Computed properties of RbScFeN2 (P-4m2)

RbScFeN2 was derived from RbScCuN2 (P-4m2; itself a randomly generated crystal) by replacing Cu by Fe.

VASP relaxed the cell in PBE, with PBE PAW potentials (N, Sc_sv, Fe, Rb_sv), a 520 eV cutoff, Gaussian smearing of 0.1 eV. That geometry also served for r2SCAN (GPAW) and PBEsol (GPAW). A copy was also relaxed with the machine-learned potential MACE-MPA-0.

Computing times, on virtual CPUs of a shared server
Method | k-points | One run
PBE (VASP) | 9×9×6 | not given
PBEsol (GPAW) | 9×9×6 | 3.5 min on 6 CPUs
r2SCAN (GPAW) | 9×9×6 | 11 min on 8 CPUs
MACE-MPA-0 | n/a | under 1 s on 1 CPU
One run is the wall time to compute the 5-atom cell from scratch, at fixed geometry with those k-points, plus any analysis of its bands, orbitals and charges, which differs between methods.

The density of states is a broadened average over interpolated bands, and can be 20% or more from the value at the Fermi level itself. Bulk RbScFeN2 was computed with parallel spins. At its relaxed geometry under PBE, one antiparallel start ends about 25 meV per magnetic atom lower, so the moment, gap and stability given are not the ground state's.

The crystal is tetragonal (P-4m2). Its primitive cell in extended XYZ format, in Å:
5
Lattice="3.8849 0 0 0 0 -3.8849 0 6.4327 0" pbc="T T T"
N 1.942 5.717 0
N 0 0.715 -1.942
Sc 1.942 0 -1.942
Fe 0 0 0
Rb 0 3.216 0

At 0 K, MACE-MPA-0 finds a vibration that is very soft or unstable.

Property | Method and value
Formation energy (eV/atom) | PBE gives −0.476, MACE-MPA-0 gives −0.538
Spin moment per atom (μB) | PBE gives 0.44, r2SCAN gives 0.78, PBEsol gives 0.45
Volume per atom (Å³) | PBE gives 19.42, MACE-MPA-0 gives 19.69
Bulk modulus (GPa) | MACE-MPA-0 gives 39
Density of states at E_F (states/eV per atom) | PBE gives 0.42, r2SCAN gives 0.40, PBEsol gives 0.67

It has no band gap in PBE, and the states at the Fermi level are mainly Fe d. Local-orbital PBEsol in the program SIESTA disagrees on the formation energy, giving −0.744 eV/atom.